Relaxed crystal structures

LiRhN (P-6m2), relaxed in PBEsol:
{"group": "P-6m2", "cell": {"a": 3.322, "c": 3.681}, "sites": [["Li", "1c", "1/3", "2/3", 0], ["Rh", "1b", 0, 0, 0.5], ["N", "1a", 0, 0, 0]]}

TiMoN (P4/nmm), relaxed in r2SCAN:
{"group": "P4/nmm", "origin": 2, "cell": {"a": 3.051, "c": 7.598}, "sites": [["Ti", "2c", 0.25, 0.25, 0.142], ["Mo", "2c", 0.25, 0.25, 0.5931], ["N", "2c", 0.25, 0.25, 0.8708]]}

ScTiN (R-3m), relaxed in r2SCAN:
{"group": "R-3m", "cell": {"a": 3.102, "c": 30.336}, "sites": [["Sc", "6c", 0, 0, 0.2151], ["Ti", "6c", 0, 0, 0.3734], ["N", "6c", 0, 0, 0.0777]]}

ScTiN (R-3m), relaxed in PBEsol:
{"group": "R-3m", "cell": {"a": 3.078, "c": 30.104}, "sites": [["Sc", "6c", 0, 0, 0.2148], ["Ti", "6c", 0, 0, 0.3738], ["N", "6c", 0, 0, 0.0775]]}

ScTiN (Imma), relaxed in r2SCAN:
{"group": "Imma", "cell": {"a": 4.476, "b": 4.095, "c": 9.345}, "sites": [["Sc", "4e", 0, 0.25, 0.1448], ["Ti", "4e", 0, 0.25, 0.6023], ["N", "4e", 0, 0.25, 0.3804]]}
